Relaxed point defects in Bi2Te2Sr5 (Cmcm)

Each is one defect in a periodic cell, named by the atoms that it adds and removes. Nearby atoms may have rearranged, and its site needn't be the most stable one. Unless it was free, the lattice is the bulk crystal's, which may come from another functional.

One Te vacancy (Bi20Sr50Te19), relaxed in r2SCAN+rVV10:
89
Lattice="-11.864 -7.9307 0 11.864 -7.9307 0 0 -15.8615 19.2609" pbc="T T T"
Bi 0 -15.782 0.04
Bi -7.118 -7.901 -0.001
Bi -2.358 -7.943 0.01
Bi 2.358 -7.943 0.01
Bi 7.118 -7.901 -0.001
Sr -2.412 -13.73 0.971
Sr 2.412 -13.73 0.971
Sr -4.728 -5.827 0.982
Sr 0 -5.831 0.999
Sr 4.728 -5.827 0.982
Te -4.771 -11.592 2.066
Te 4.771 -11.592 2.066
Te -2.365 -3.668 2.1
Te 2.365 -3.668 2.1
Sr -7.137 -9.336 2.84
Sr 7.137 -9.336 2.84
Sr 0 -17.263 2.859
Sr -2.373 -9.392 2.852
Sr 2.373 -9.392 2.852
Sr 0 -13.265 4.71
Bi -2.349 -15.622 4.826
Bi 2.349 -15.622 4.826
Sr -9.493 -13.405 4.809
Sr -4.719 -13.383 4.789
Sr 4.719 -13.383 4.789
Sr 9.493 -13.405 4.809
Bi -4.751 -7.708 4.799
Bi 0 -7.726 4.763
Bi 4.751 -7.708 4.799
Sr -4.739 -17.288 6.779
Sr 0 -17.275 6.787
Sr 4.739 -17.288 6.779
Sr -2.357 -9.395 6.761
Sr 2.357 -9.395 6.761
Te -2.369 -19.554 7.522
Te 2.369 -19.554 7.522
Te -4.753 -11.626 7.515
Te 4.753 -11.626 7.515
Te 0 -11.649 7.556
Sr -7.119 -13.78 8.641
Sr -2.368 -13.792 8.627
Sr 2.368 -13.792 8.627
Sr 7.119 -13.78 8.641
Sr 0 -21.7 8.659
Bi -9.494 -15.881 9.616
Bi -4.745 -15.876 9.63
Bi 0 -15.883 9.647
Bi 4.745 -15.876 9.63
Bi 9.494 -15.881 9.616
Sr -7.116 -17.984 10.568
Sr -2.373 -17.982 10.588
Sr 2.373 -17.982 10.588
Sr 7.116 -17.984 10.568
Sr 0 -10.064 10.564
Te -4.742 -20.119 11.739
Te 4.742 -20.119 11.739
Te -2.378 -12.19 11.721
Te 2.378 -12.19 11.721
Te 0 -20.127 11.753
Sr -2.374 -22.386 12.465
Sr 2.374 -22.386 12.465
Sr -4.744 -14.44 12.465
Sr 0 -14.434 12.471
Sr 4.744 -14.44 12.465
Sr -9.467 -18.318 14.412
Sr -4.739 -18.303 14.437
Sr 0 -18.301 14.442
Sr 4.739 -18.303 14.437
Sr 9.467 -18.318 14.412
Bi -4.748 -23.991 14.468
Bi 0 -24.021 14.512
Bi 4.748 -23.991 14.468
Bi -2.371 -16.057 14.474
Bi 2.371 -16.057 14.474
Sr -7.115 -22.335 16.418
Sr -2.384 -22.334 16.434
Sr 2.384 -22.334 16.434
Sr 7.115 -22.335 16.418
Sr 0 -14.405 16.427
Te -2.368 -28.006 17.152
Te 2.368 -28.006 17.152
Te -4.737 -20.08 17.159
Te 0 -20.078 17.167
Te 4.737 -20.08 17.159
Sr 0 -25.753 18.04
Sr -4.755 -25.862 18.267
Sr 4.755 -25.862 18.267
Sr -2.364 -17.92 18.288
Sr 2.364 -17.92 18.288
